Relaxed structures from a DFT study of these cases:
- Fe on Ga's site with added H near the interface of amorphous SiO2 on amorphous InGaZnO4 (model 2)
- Fe on Ga's site near the interface of amorphous SiO2 on amorphous InGaZnO4 (model 2)

They can include metastable forms and reference structures, such as a clean host or a free molecule. Learned potentials proposed many of the starting structures, and made any amorphous part.

A periodic cell (FeGa19HIn20O150Si35Zn20, charge +2, net moment 4 μB), relaxed in HSE06:
246
Lattice="11 0 0 0 11 0 0 0 26.7144" pbc="T T T"
In 8.227 5.615 0.007
O 1.311 6.936 0.085
O 3.57 9.141 0.11
In 10.949 9.156 0.108
Zn 8.927 1.167 0.21
O 6.912 1.358 0.166
Zn 10.651 3.441 0.592
O 7.185 3.853 0.575
O 6.658 6.834 0.727
Zn 5.816 0.039 0.933
O 6.793 9.411 0.893
O 9.689 10.608 1.014
Ga 2.533 10.574 1.098
Zn 2.784 7.691 1.191
O 9.9 7.93 1.444
Zn 2.303 2.646 1.709
Zn 0.008 6.34 1.65
O 4.192 0.046 1.842
O 9.452 2.41 1.775
O 3.918 6.325 1.787
O 1.525 9.157 1.799
O 0.906 4.16 1.964
O 9.091 5.405 2.036
O 1.576 0.907 2.097
In 8.511 9.278 2.25
Zn 10.471 0.8 2.472
In 5.723 6.702 2.614
In 7.92 3.493 2.68
O 3.368 3.406 3.074
O 1.233 6.766 3.158
In 2.811 5.374 3.292
O 6.575 2.116 3.447
O 7.461 7.75 3.36
Ga 4.506 10.285 3.53
Ga 1.575 8.545 3.622
O 8.896 10.852 3.576
O 6.811 5.17 3.659
Ga 8.539 6.168 3.663
In 0.138 3.636 3.824
O 3.482 8.764 3.761
O 6.308 10.258 3.799
Zn 4.753 2.466 4.002
Zn 1.873 0.728 4.111
O 0.205 1.663 4.269
Ga 7.32 0.735 4.445
O 9.241 4.083 4.402
O 3.774 0.679 4.502
O 4.435 6.308 4.459
O 0.885 9.967 4.603
Zn 6.867 8.793 5.116
Zn 10.056 0.154 5.181
O 1.561 4.658 5.154
O 9.442 6.773 5.166
Ga 5.792 5.272 5.371
Ga 3.728 7.771 5.52
O 4.655 3.731 5.645
O 1.796 7.791 5.643
O 8.595 1.402 5.664
O 6.645 6.92 6
O 4.966 9.111 6.023
O 6.118 1.019 6.236
Ga 2.838 3.674 6.191
In 0.344 6.344 6.219
O 8.244 9.655 6.228
In 4.239 0.174 6.544
O 2.557 1.857 6.548
In 9.111 3.255 6.459
O 7.202 4.501 6.487
Ga 1.095 9.495 6.478
Ga 8.278 6.155 6.597
O 0.023 10.999 6.897
Zn 6.176 2.802 7.091
O 4.027 6.697 7.085
O 9.801 5.204 7.217
Zn 7.794 0.4 7.313
O 2.653 9.999 7.341
Ga 0.961 1.437 7.482
O 10.888 2.901 7.536
Zn 5.645 7.77 7.503
O 10.867 8.38 7.503
Ga 9.052 8.868 7.652
O 2.63 4.177 7.937
O 7.951 2.316 8.095
O 8.245 7.238 8.164
O 1.13 6.211 8.289
H 6.887 4.886 8.373
Ga 3.009 5.979 8.408
O 5.177 3.492 8.611
O 4.452 0.715 8.692
Zn 0.202 4.465 8.669
Zn 3.303 2.482 8.763
O 8.335 10.052 8.901
O 5.437 8.776 9.066
O 1.645 1.429 9.212
In 3.579 9.747 9.203
O 6.944 5.145 9.31
Ga 0.652 7.883 9.28
O 2.586 7.885 9.639
Ga 8.679 6.156 9.703
Ga 8.438 2.77 9.797
O 4.054 5.712 9.927
Fe 5.427 4.308 10.109
O 9.404 4.412 10.125
O 0.407 9.617 10.138
O 10.245 7.13 10.191
Zn 9.707 10.601 10.199
O 9.761 1.563 10.302
In 6.98 8.944 10.383
Ga 0.529 1.997 10.529
In 5.142 1.209 10.616
O 4.003 3.02 10.728
O 6.888 2.528 10.812
O 1.01 3.811 10.778
O 7.821 7.086 11.096
O 3.538 10.659 11.136
Ga 3.657 7.113 11.176
O 6.139 10.609 11.408
Ga 2.694 4.015 11.59
O 8.657 9.674 11.668
O 5.749 4.797 11.819
In 1.56 10.145 11.757
Zn 10.488 4.684 11.863
O 5.267 7.9 11.925
O 0.898 1.127 12.094
In 9.65 7.903 12.201
O 2.888 5.738 12.282
O 2.681 8.31 12.324
Zn 6.869 3.375 12.651
O 10.767 6.299 12.795
In 6.674 6.431 12.757
In 7.473 0.011 12.867
In 4.306 9.595 12.899
Zn 1.428 7.055 13.23
O 2.65 3.378 13.316
O 0.302 9.066 13.311
O 6.157 1.815 13.474
O 8.049 4.701 13.479
O 10.333 3.493 13.572
O 8.152 7.564 13.806
O 2.435 10.507 13.82
O 8.999 0.742 13.877
In 0.95 2.16 13.85
In 3.454 5.042 14.249
O 5.672 10.499 14.203
O 5.275 6.174 14.396
Si 9.155 4.1 14.544
Si 1.128 9.847 14.497
Si 5.599 1.04 14.797
O 0.17 0.053 15.037
O 2.176 6.474 15.08
O 4.128 1.518 15.236
Si 9.538 10.989 15.18
Si 8.161 8.094 15.339
O 8.884 9.525 15.273
O 8.316 3.01 15.4
O 4.033 8.214 15.543
O 1.642 2.539 15.67
O 9.805 5.038 15.711
Si 5.294 7.195 15.685
O 1.453 8.89 15.743
O 6.596 8.106 15.772
Si 2.538 7.744 16.041
O 6.595 1.196 16.06
Si 3.141 2.422 16.138
O 3.876 3.972 16.144
O 9.173 0.777 16.526
Si 8.001 1.881 16.502
O 8.903 7.269 16.484
O 5.067 6.21 16.94
Si 9.384 5.846 17.06
Si 4.641 4.734 17.427
O 2.601 7.504 17.611
O 3.118 1.938 17.652
O 5.915 3.883 17.831
O 8.197 5.106 17.87
O 8.002 2.466 17.995
O 10.545 6.141 18.14
O 0.728 0.775 18.411
Si 7.391 3.862 18.502
O 3.635 4.813 18.654
Si 1.995 1.757 18.794
Si 2.591 7.899 19.182
O 1.385 3.167 19.276
O 9.863 9.767 19.258
O 2.997 9.436 19.433
Si 10.851 0.036 19.572
Si 10.856 6.531 19.692
O 1.137 7.503 19.727
O 2.892 1.062 19.946
O 3.651 7.024 20.009
O 7.348 3.875 20.105
Si 3.782 5.434 20.155
O 9.925 1.116 20.366
O 9.706 7.416 20.424
O 0.112 5.138 20.492
Si 2.566 10.584 20.498
Si 9.303 8.973 20.601
O 0.971 10.487 20.617
Si 1.24 3.986 20.663
O 5.227 5.2 20.756
O 2.632 4.734 21.031
O 7.719 9.013 20.976
Si 6.489 4.432 21.361
Si 9.394 0.567 21.802
O 0.963 2.885 21.812
O 9.833 9.96 21.837
O 7.777 0.497 21.922
O 3.225 10.466 21.937
O 7.362 5.478 22.192
Si 7.267 9.966 22.235
O 5.917 3.231 22.277
O 5.678 9.818 22.317
O 10.021 1.508 22.951
Si 4.427 10.571 22.977
Si 0.433 2.265 23.19
O 4.911 1.056 23.369
O 9.592 4.948 23.429
O 8.838 7.358 23.393
Si 8.238 5.851 23.484
Si 5.33 2.584 23.61
O 7.856 9.676 23.733
O 1.352 1.208 24.032
O 3.958 3.289 24.18
O 0.441 3.463 24.269
O 3.886 9.857 24.314
O 0.899 5.991 24.395
Si 8.876 8.611 24.409
Si 10.736 4.872 24.532
O 6.444 2.768 24.787
O 7.457 5.585 24.845
O 3.138 7.34 24.933
O 10.303 9.126 24.891
O 5.572 8.267 25.446
Si 4.003 8.651 25.35
Si 2.042 6.288 25.493
Si 1.158 1.253 25.647
Si 3.455 3.444 25.697
O 8.168 8.091 25.816
O 2.79 4.89 25.924
O 10.156 4.896 26.079
O 10.735 1.796 26.189
O 2.338 2.33 26.256
O 1.483 10.793 26.27
Si 6.316 2.815 26.401
Si 6.731 8.184 26.538
O 4.716 3.085 26.691

A periodic cell (FeGa19HIn20O150Si35Zn20, charge +1, net moment 5 μB), relaxed in HSE06:
246
Lattice="11 0 0 0 11 0 0 0 26.7144" pbc="T T T"
In 8.222 5.621 0.018
O 1.302 6.946 0.083
O 3.549 9.129 0.12
In 10.947 9.153 0.118
Zn 8.925 1.163 0.221
O 6.909 1.359 0.171
Zn 10.645 3.439 0.604
O 7.18 3.856 0.577
O 6.645 6.837 0.725
O 6.799 9.418 0.89
Zn 5.831 0.052 0.986
O 9.69 10.604 1.016
Ga 2.521 10.573 1.117
Zn 2.763 7.685 1.22
O 9.879 7.925 1.436
Zn 10.99 6.336 1.649
Zn 2.292 2.636 1.737
O 4.185 0.037 1.845
O 9.441 2.404 1.77
O 3.915 6.317 1.781
O 1.503 9.158 1.806
O 0.898 4.146 1.975
O 9.088 5.4 2.03
O 1.574 0.9 2.12
In 8.504 9.28 2.262
Zn 10.469 0.797 2.491
In 5.716 6.694 2.619
In 7.917 3.479 2.686
O 3.376 3.407 3.076
O 1.24 6.764 3.119
In 2.811 5.372 3.3
O 6.568 2.1 3.433
O 7.46 7.733 3.353
Ga 4.506 10.268 3.533
O 6.805 5.154 3.649
Ga 1.554 8.538 3.638
O 8.888 10.865 3.567
Ga 8.537 6.145 3.67
O 3.466 8.757 3.749
In 0.14 3.638 3.849
O 6.316 10.256 3.751
Zn 4.753 2.455 4.013
Zn 1.87 0.75 4.172
O 0.185 1.663 4.266
O 9.235 4.098 4.396
O 3.787 0.666 4.5
Ga 7.305 0.734 4.467
O 4.431 6.299 4.455
O 0.861 9.972 4.602
Zn 6.874 8.787 5.095
Zn 10.031 0.126 5.195
O 1.563 4.669 5.155
O 9.435 6.765 5.165
Ga 5.789 5.245 5.362
Ga 3.717 7.782 5.514
O 4.666 3.714 5.641
O 1.769 7.773 5.599
O 8.607 1.42 5.661
O 6.63 6.897 5.978
O 4.997 9.107 5.969
O 8.293 9.657 6.142
O 6.148 1.002 6.207
Ga 2.845 3.676 6.192
In 0.323 6.334 6.231
In 4.254 0.143 6.533
O 2.503 1.864 6.451
In 9.109 3.262 6.476
O 7.183 4.471 6.492
Ga 1.074 9.497 6.473
Ga 8.252 6.16 6.602
O 0.025 0.017 6.909
Zn 6.17 2.772 7.141
O 4.003 6.749 7.077
O 9.753 5.218 7.235
Zn 7.825 0.421 7.315
O 2.664 9.92 7.275
Ga 0.96 1.477 7.464
O 10.932 2.975 7.499
Zn 5.659 7.76 7.495
O 10.855 8.372 7.481
Ga 9.033 8.881 7.612
O 2.828 4.213 7.927
O 8.023 2.317 8.133
O 8.215 7.282 8.132
H 6.997 4.817 8.348
O 1.097 6.159 8.273
Ga 2.981 6.048 8.408
O 4.407 0.591 8.607
Zn 3.333 2.532 8.819
Zn 0.077 4.493 8.75
O 8.315 10.099 8.821
O 5.387 3.028 8.867
O 5.422 8.757 9.05
O 1.688 1.467 9.168
In 3.546 9.721 9.185
O 6.993 5.168 9.254
Ga 0.616 7.873 9.268
O 2.531 7.853 9.606
Ga 8.621 6.172 9.69
Ga 8.539 2.736 9.836
O 4.083 5.83 9.894
O 9.424 4.416 10.141
Fe 5.35 4.465 10.137
O 0.398 9.599 10.116
Zn 9.721 10.581 10.096
O 9.882 1.523 10.214
O 10.197 7.134 10.158
In 5.282 1.366 10.357
In 6.897 8.965 10.433
Ga 0.613 1.996 10.535
O 3.902 2.998 10.788
O 0.987 3.821 10.818
O 7.271 2.212 11.112
O 7.799 7.108 11.103
O 3.446 10.632 11.069
Ga 3.633 7.15 11.196
O 6.032 10.701 11.339
O 8.611 9.744 11.576
Ga 2.653 3.979 11.671
In 1.532 10.145 11.753
Zn 10.474 4.687 11.921
O 5.795 4.777 11.934
O 5.267 7.946 11.891
O 0.909 1.143 12.113
In 9.601 7.955 12.183
O 2.895 5.738 12.274
O 2.678 8.322 12.34
In 7.554 0.442 12.493
Zn 6.884 3.429 12.762
O 10.742 6.349 12.769
In 6.654 6.462 12.783
In 4.322 9.716 12.799
Zn 1.405 7.086 13.226
O 0.272 9.084 13.302
O 2.589 3.428 13.414
O 6.172 1.856 13.538
O 10.338 3.476 13.616
O 8.095 4.749 13.559
O 8.129 7.603 13.802
O 2.396 10.54 13.811
O 8.951 0.708 13.862
In 0.945 2.121 13.907
O 5.567 10.507 14.206
In 3.457 5.098 14.26
O 5.245 6.258 14.425
Si 1.101 9.874 14.487
Si 9.175 4.092 14.6
Si 5.587 1.01 14.799
O 0.136 0.085 15.009
O 2.161 6.523 15.079
Si 9.498 10.974 15.156
O 4.136 1.566 15.255
Si 8.147 8.103 15.344
O 8.966 9.477 15.341
O 8.303 3.012 15.439
O 4.007 8.264 15.643
O 1.628 2.511 15.736
Si 5.277 7.263 15.726
O 1.418 8.928 15.747
O 9.863 4.991 15.78
O 6.587 8.162 15.796
O 6.573 1.159 16.083
Si 2.502 7.783 16.057
Si 3.146 2.448 16.154
O 3.856 4.018 16.161
O 9.154 0.764 16.512
Si 7.971 1.853 16.509
O 8.835 7.2 16.47
O 5.075 6.247 16.971
Si 9.39 5.83 17.088
Si 4.647 4.764 17.429
O 2.513 7.508 17.63
O 3.148 1.982 17.683
O 5.925 3.907 17.811
O 8.245 5.065 17.933
O 7.969 2.425 18.014
O 10.542 6.198 18.161
O 0.737 0.801 18.426
Si 7.385 3.834 18.51
O 3.658 4.824 18.676
Si 2.009 1.784 18.801
Si 2.565 7.915 19.192
O 1.387 3.189 19.291
O 9.87 9.787 19.271
O 2.97 9.455 19.433
Si 10.852 0.064 19.579
Si 10.846 6.554 19.717
O 1.132 7.517 19.794
O 2.893 1.082 19.964
O 3.652 7.052 19.999
O 7.301 3.847 20.114
Si 3.783 5.463 20.165
O 9.914 1.137 20.373
O 9.694 7.438 20.449
O 0.094 5.15 20.505
Si 2.558 10.603 20.505
Si 9.301 8.997 20.611
O 0.963 10.522 20.638
Si 1.236 4.01 20.673
O 5.216 5.237 20.8
O 2.62 4.774 21.038
O 7.714 9.043 20.981
Si 6.47 4.431 21.372
Si 9.39 0.588 21.811
O 0.97 2.907 21.826
O 9.826 9.982 21.85
O 7.774 0.519 21.944
O 3.224 10.463 21.94
O 7.373 5.458 22.195
Si 7.266 9.984 22.249
O 5.888 3.236 22.288
O 5.677 9.832 22.336
O 10.023 1.529 22.956
Si 4.416 10.573 22.99
Si 0.439 2.278 23.2
O 4.89 1.06 23.384
O 9.601 4.954 23.435
O 8.824 7.36 23.391
Si 8.24 5.847 23.489
Si 5.311 2.587 23.625
O 7.859 9.684 23.743
O 1.351 1.214 24.039
O 3.942 3.296 24.195
O 0.449 3.471 24.282
O 3.871 9.855 24.322
O 0.902 5.996 24.398
Si 8.872 8.608 24.414
Si 10.739 4.878 24.544
O 6.431 2.768 24.794
O 7.462 5.577 24.849
O 3.141 7.335 24.933
O 10.301 9.114 24.896
Si 3.993 8.651 25.364
Si 2.04 6.294 25.501
O 5.566 8.279 25.451
Si 1.154 1.255 25.656
Si 3.446 3.447 25.716
O 8.158 8.085 25.813
O 2.781 4.894 25.938
O 10.156 4.901 26.087
O 10.728 1.799 26.187
O 2.331 2.332 26.266
O 1.481 10.797 26.278
Si 6.311 2.815 26.409
Si 6.725 8.189 26.543
O 4.71 3.087 26.701

A periodic cell (FeGa19HIn20O150Si35Zn20, charge +1, net moment 5 μB), relaxed in HSE06:
246
Lattice="11 0 0 0 11 0 0 0 26.7144" pbc="T T T"
O 6.962 1.406 0.134
In 8.352 5.691 0.056
In 0 9.028 0.069
O 3.534 9.052 0.123
Zn 9.022 1.142 0.205
O 7.23 3.895 0.544
Zn 10.723 3.505 0.611
O 6.721 6.86 0.744
Zn 5.871 0.089 0.894
O 6.806 9.426 0.916
O 9.75 10.544 0.989
Ga 2.551 10.517 1.093
Zn 2.688 7.563 1.22
O 9.782 7.849 1.345
Zn 2.356 2.56 1.72
O 3.974 6.252 1.736
O 4.24 0.013 1.79
O 9.522 2.393 1.771
O 1.482 9.165 1.817
O 1.002 4.065 2.03
O 9.06 5.322 2.073
O 1.644 0.848 2.154
Zn 10.72 6.541 2.344
In 8.509 9.223 2.256
Zn 10.57 0.732 2.419
In 7.902 3.417 2.587
In 5.742 6.645 2.599
O 3.488 3.319 3.028
O 1.496 6.824 2.966
In 2.842 5.249 3.196
O 6.615 2.013 3.402
O 7.467 7.629 3.453
Ga 4.562 10.245 3.457
O 8.929 10.796 3.541
Ga 1.667 8.577 3.637
O 6.758 5.061 3.652
In 0.068 3.59 3.804
Ga 8.498 5.975 3.806
O 3.557 8.734 3.75
O 6.348 10.176 3.807
Zn 4.813 2.373 4.024
Zn 1.916 0.798 4.241
O 0.162 1.622 4.239
Ga 7.374 0.647 4.41
O 9.153 4.041 4.39
O 10.066 6.7 4.428
O 3.857 0.597 4.503
O 4.425 6.222 4.464
O 0.941 9.979 4.63
Zn 10.091 0.087 5.139
O 1.527 4.629 5.089
Zn 6.889 8.661 5.119
Ga 5.747 5.125 5.329
Ga 3.719 7.662 5.508
O 4.592 3.619 5.632
O 1.81 7.756 5.586
O 8.616 1.323 5.657
O 5.023 8.959 6.01
Ga 2.768 3.603 6.099
In 0.254 6.332 6.101
O 6.642 6.715 6.136
O 8.297 9.557 6.121
O 6.151 0.947 6.265
O 2.348 1.8 6.291
In 9.001 3.225 6.393
O 7.055 4.222 6.423
Ga 1.108 9.471 6.474
In 4.324 10.993 6.49
O 10.992 10.956 6.918
O 9.557 5.298 7.103
O 3.971 6.638 7.141
Zn 6.103 2.698 7.225
Zn 7.838 0.371 7.275
Ga 7.756 5.8 7.307
O 2.698 9.882 7.304
Ga 0.862 1.485 7.389
O 10.813 2.983 7.438
Zn 5.575 7.72 7.521
O 10.88 8.323 7.46
Ga 9.067 8.843 7.582
O 2.777 4.056 7.872
O 7.978 2.267 8.155
O 1.046 6.099 8.193
O 8.221 7.398 8.344
Ga 2.91 5.863 8.395
O 4.43 0.601 8.573
Zn 10.925 4.53 8.614
Zn 3.334 2.382 8.727
O 8.371 10.119 8.793
O 5.324 3.078 9.008
O 1.638 1.454 9.074
O 7.113 5.316 9.055
O 5.412 8.716 9.087
Ga 0.641 7.817 9.244
In 3.548 9.698 9.203
O 2.574 7.74 9.611
Ga 8.598 2.708 9.805
Ga 8.68 6.21 9.824
Fe 5.615 4.684 9.935
O 3.823 5.452 10.035
O 0.477 9.575 10.046
Zn 9.814 10.59 10.039
O 9.446 4.41 10.131
O 9.952 1.532 10.2
O 10.298 7.081 10.25
In 5.471 1.336 10.255
In 7.05 8.976 10.279
Ga 0.667 2.071 10.476
O 1.067 3.883 10.778
O 3.675 2.497 10.928
O 7.341 2.17 11.09
O 3.451 10.612 11.063
Ga 3.57 7.144 11.208
O 7.825 7.149 11.18
O 6.097 10.64 11.262
H 3.197 1.819 11.434
Ga 2.788 4.158 11.499
O 8.702 9.755 11.532
In 1.52 10.142 11.743
O 5.865 4.756 11.778
Zn 10.586 4.744 11.89
O 5.205 7.86 11.883
O 1.052 1.199 12.034
In 9.619 7.982 12.266
O 2.635 8.358 12.345
O 2.875 5.82 12.356
In 7.567 0.375 12.496
Zn 6.931 3.416 12.69
In 6.639 6.453 12.788
In 4.336 9.675 12.773
O 10.742 6.362 12.852
O 2.695 3.461 13.25
Zn 1.409 7.108 13.285
O 0.266 9.142 13.308
O 6.186 1.864 13.479
O 8.093 4.753 13.521
O 10.369 3.51 13.574
O 8.978 0.706 13.835
In 1.027 2.206 13.812
O 8.119 7.614 13.823
O 2.414 10.576 13.796
O 5.615 10.519 14.132
In 3.431 5.074 14.291
O 5.26 6.223 14.427
Si 1.125 9.919 14.488
Si 9.196 4.117 14.56
Si 5.614 1.023 14.748
O 0.163 0.122 15.018
O 2.163 6.514 15.123
Si 9.525 10.995 15.146
O 4.157 1.557 15.215
O 8.974 9.5 15.33
O 8.338 3.025 15.4
Si 8.155 8.124 15.361
O 1.696 2.62 15.634
O 4.024 8.255 15.602
O 9.865 5.027 15.741
Si 5.291 7.251 15.715
O 1.447 8.943 15.725
O 6.591 8.166 15.804
O 6.597 1.183 16.032
Si 3.184 2.448 16.128
Si 2.523 7.798 16.065
O 3.916 4.002 16.159
O 9.166 0.784 16.495
Si 7.991 1.879 16.481
O 8.858 7.232 16.483
O 5.086 6.252 16.969
Si 9.411 5.846 17.072
Si 4.669 4.771 17.439
O 3.126 1.94 17.635
O 2.556 7.561 17.639
O 5.94 3.923 17.852
O 8.261 5.077 17.904
O 7.979 2.446 17.986
O 10.568 6.192 18.143
O 0.744 0.786 18.409
Si 7.416 3.852 18.517
O 3.646 4.834 18.655
Si 2.013 1.769 18.786
Si 2.586 7.928 19.214
O 1.406 3.184 19.262
O 9.883 9.777 19.255
O 3.007 9.457 19.479
Si 10.861 0.054 19.569
Si 10.863 6.553 19.705
O 1.14 7.529 19.78
O 2.909 1.083 19.946
O 3.657 7.041 20.012
O 7.37 3.877 20.122
Si 3.798 5.452 20.156
O 9.926 1.133 20.353
O 9.697 7.43 20.424
O 0.125 5.147 20.483
Si 2.573 10.617 20.529
Si 9.302 8.991 20.595
O 0.977 10.527 20.631
Si 1.257 3.995 20.655
O 5.252 5.228 20.739
O 2.648 4.745 21.028
O 7.713 9.05 20.957
Si 6.496 4.442 21.366
Si 9.404 0.585 21.794
O 0.983 2.88 21.79
O 9.834 9.977 21.827
O 7.786 0.531 21.905
O 3.212 10.509 21.977
O 5.888 3.236 22.247
O 7.349 5.47 22.237
Si 7.261 10.004 22.219
O 5.67 9.875 22.303
O 10.05 1.511 22.941
Si 4.427 10.607 23.01
Si 0.464 2.268 23.182
O 4.899 1.095 23.396
O 9.613 4.975 23.409
O 8.819 7.385 23.375
Si 8.255 5.866 23.509
Si 5.321 2.626 23.608
O 7.854 9.71 23.71
O 1.388 1.225 24.029
O 3.966 3.358 24.174
O 0.465 3.477 24.237
O 0.933 5.999 24.293
Si 8.875 8.644 24.389
O 3.925 9.896 24.358
Si 10.77 4.89 24.503
O 6.465 2.814 24.753
O 3.216 7.345 24.791
O 7.53 5.614 24.899
O 10.306 9.149 24.858
Si 2.061 6.372 25.387
Si 4.013 8.644 25.357
O 5.588 8.287 25.467
Si 1.213 1.275 25.652
Si 3.47 3.523 25.699
O 8.17 8.149 25.796
O 2.775 4.963 25.904
O 10.216 4.903 26.049
O 10.797 1.829 26.199
O 2.382 2.375 26.25
O 1.544 10.819 26.264
Si 6.356 2.868 26.368
Si 6.751 8.203 26.549
O 1.322 7.142 26.599
O 4.756 3.161 26.662

A periodic cell (FeGa19HIn20O150Si35Zn20, charge +3, net moment 3 μB), relaxed in HSE06:
246
Lattice="11 0 0 0 11 0 0 0 26.7144" pbc="T T T"
O 1.276 6.949 0.091
O 3.563 9.155 0.119
Zn 8.899 1.199 0.228
O 6.891 1.369 0.178
In 10.925 9.175 0.151
Zn 10.648 3.464 0.582
O 7.17 3.856 0.592
O 6.656 6.831 0.744
Zn 5.776 0.026 0.866
O 6.773 9.411 0.886
Ga 2.53 10.583 1.102
O 9.643 10.645 1.109
Zn 2.758 7.7 1.182
O 9.889 7.978 1.521
Zn 2.313 2.671 1.677
Zn 10.988 6.356 1.653
O 4.191 0.06 1.839
O 9.453 2.436 1.777
O 3.894 6.336 1.779
O 1.51 9.177 1.811
O 0.904 4.17 1.962
O 9.093 5.424 2.043
O 1.597 0.928 2.119
In 8.456 9.302 2.267
Zn 10.549 0.878 2.442
In 5.699 6.699 2.607
In 7.931 3.514 2.695
O 3.342 3.417 3.082
O 1.219 6.78 3.158
In 2.796 5.392 3.289
O 7.434 7.79 3.367
O 6.574 2.16 3.494
Ga 4.517 10.285 3.513
Ga 8.528 6.235 3.63
Ga 1.556 8.557 3.629
O 8.912 10.965 3.624
O 6.826 5.197 3.654
In 0.158 3.652 3.826
O 3.467 8.787 3.767
O 6.333 10.262 3.769
Zn 4.738 2.498 3.984
Zn 1.911 0.774 4.142
O 0.221 1.673 4.281
O 9.253 4.009 4.424
O 4.439 6.317 4.449
O 3.818 0.681 4.507
Ga 7.223 0.756 4.495
O 0.843 9.985 4.613
O 9.442 6.757 5.144
Zn 6.857 8.789 5.141
Zn 10.12 0.121 5.16
O 1.571 4.675 5.156
Ga 5.799 5.274 5.362
Ga 3.732 7.783 5.516
O 4.668 3.734 5.645
O 1.795 7.81 5.627
O 8.637 1.315 5.659
O 6.643 6.909 6.004
O 4.981 9.123 6.012
O 6.176 1.004 6.225
Ga 2.847 3.682 6.192
In 0.358 6.347 6.224
O 8.264 9.635 6.22
O 2.551 1.855 6.496
In 9.153 3.272 6.455
O 7.224 4.485 6.463
Ga 1.1 9.491 6.494
In 4.251 0.175 6.552
Ga 8.287 6.148 6.582
O 0.024 0.014 6.885
Zn 6.186 2.816 7.085
O 4.022 6.706 7.072
O 9.816 5.213 7.207
O 2.66 10 7.338
Zn 7.794 0.332 7.378
Ga 0.982 1.448 7.474
O 10.908 2.91 7.527
Zn 5.648 7.746 7.514
O 10.877 8.377 7.497
Ga 9.059 8.842 7.657
O 2.647 4.175 7.936
O 7.986 2.284 8.035
O 8.248 7.223 8.152
O 1.14 6.205 8.284
H 6.906 4.885 8.353
Ga 3.022 5.984 8.414
O 5.193 3.483 8.597
O 4.471 0.711 8.67
Zn 0.208 4.467 8.698
Zn 3.322 2.495 8.78
O 8.343 10.038 8.896
O 5.454 8.785 9.05
O 1.668 1.427 9.195
In 3.588 9.737 9.206
O 6.973 5.13 9.291
Ga 0.667 7.873 9.287
O 2.604 7.865 9.626
Ga 8.688 6.144 9.697
Ga 8.459 2.756 9.766
O 4.096 5.713 9.912
Fe 5.453 4.296 10.102
O 9.43 4.394 10.093
O 0.428 9.614 10.121
O 10.245 7.131 10.175
Zn 9.712 10.577 10.213
O 9.775 1.544 10.261
In 6.963 8.911 10.415
Ga 0.542 1.98 10.518
In 5.144 1.196 10.626
O 4.013 3.008 10.72
O 6.894 2.54 10.761
O 1.022 3.796 10.762
O 7.829 7.058 11.095
O 3.554 10.646 11.133
Ga 3.681 7.093 11.18
O 6.167 10.613 11.391
Ga 2.701 3.994 11.595
O 8.662 9.648 11.665
O 5.772 4.781 11.801
In 1.57 10.132 11.756
Zn 10.5 4.655 11.868
O 5.29 7.899 11.918
O 0.901 1.113 12.083
In 9.657 7.881 12.208
O 2.913 5.717 12.275
O 2.694 8.292 12.313
Zn 6.89 3.353 12.637
O 10.789 6.282 12.769
In 6.69 6.407 12.769
In 4.298 9.572 12.925
In 7.476 10.978 12.881
Zn 1.442 7.039 13.232
O 2.645 3.361 13.313
O 0.309 9.049 13.299
O 6.146 1.804 13.446
O 8.063 4.687 13.457
O 10.341 3.482 13.569
O 8.166 7.545 13.805
O 2.434 10.49 13.812
O 9.006 0.743 13.86
In 0.949 2.138 13.852
O 5.677 10.493 14.194
In 3.449 5.019 14.261
O 5.274 6.157 14.382
Si 9.162 4.096 14.54
Si 1.125 9.831 14.492
Si 5.596 1.04 14.784
O 0.169 0.042 15.022
O 2.178 6.462 15.078
O 4.125 1.507 15.23
O 8.869 9.529 15.246
Si 9.536 10.989 15.169
Si 8.164 8.088 15.336
O 8.319 3.009 15.39
O 4.033 8.204 15.515
O 1.642 2.526 15.667
O 9.802 5.046 15.7
Si 5.293 7.182 15.672
O 1.451 8.876 15.736
O 6.594 8.093 15.752
O 6.598 1.199 16.039
Si 2.542 7.736 16.038
Si 3.139 2.405 16.143
O 3.875 3.956 16.145
O 9.173 0.776 16.514
Si 8.002 1.882 16.496
O 8.909 7.277 16.485
O 5.059 6.199 16.924
Si 9.381 5.847 17.058
Si 4.635 4.727 17.428
O 2.619 7.514 17.608
O 3.11 1.923 17.656
O 5.908 3.88 17.841
O 8.187 5.105 17.854
O 7.998 2.466 17.988
O 10.537 6.134 18.143
O 0.719 0.768 18.42
Si 7.389 3.862 18.5
O 3.621 4.817 18.648
Si 1.987 1.749 18.801
Si 2.59 7.902 19.183
O 1.379 3.161 19.282
O 9.851 9.764 19.272
O 2.996 9.437 19.446
Si 10.843 0.031 19.583
Si 10.853 6.531 19.692
O 1.129 7.508 19.71
O 2.882 1.06 19.958
O 3.641 7.021 20.015
O 7.358 3.881 20.105
Si 3.777 5.431 20.152
O 9.919 1.112 20.381
O 9.705 7.412 20.435
O 0.116 5.142 20.497
Si 2.558 10.582 20.51
Si 9.297 8.967 20.615
O 0.962 10.48 20.628
Si 1.239 3.986 20.665
O 5.227 5.197 20.737
O 2.636 4.724 21.034
O 7.712 9.002 20.996
Si 6.493 4.447 21.352
Si 9.386 0.561 21.813
O 0.955 2.895 21.826
O 7.77 0.491 21.942
O 9.823 9.954 21.856
O 3.209 10.47 21.955
O 7.359 5.511 22.175
Si 7.256 9.961 22.246
O 5.927 3.256 22.289
O 5.666 9.825 22.326
O 10.012 1.504 22.964
Si 4.419 10.586 22.982
Si 0.42 2.267 23.194
O 4.903 1.074 23.369
O 9.568 4.933 23.429
O 8.87 7.356 23.424
Si 8.229 5.861 23.475
Si 5.323 2.601 23.608
O 7.831 9.661 23.753
O 1.339 1.211 24.045
O 3.948 3.306 24.182
O 0.422 3.459 24.289
O 3.893 9.881 24.335
O 0.872 5.998 24.396
Si 8.867 8.617 24.428
Si 10.715 4.872 24.526
O 6.427 2.78 24.801
O 7.428 5.596 24.828
O 3.102 7.362 24.945
O 10.269 9.174 24.946
Si 3.987 8.661 25.354
Si 2.011 6.301 25.494
O 5.55 8.248 25.459
Si 1.14 1.26 25.654
Si 3.438 3.462 25.693
O 8.162 8.074 25.835
O 2.763 4.904 25.928
O 10.134 4.907 26.079
O 10.716 1.789 26.219
O 2.321 2.343 26.262
O 1.455 10.804 26.298
Si 6.293 2.827 26.409
Si 6.717 8.172 26.539
O 4.692 3.103 26.701
In 8.201 5.603 26.697
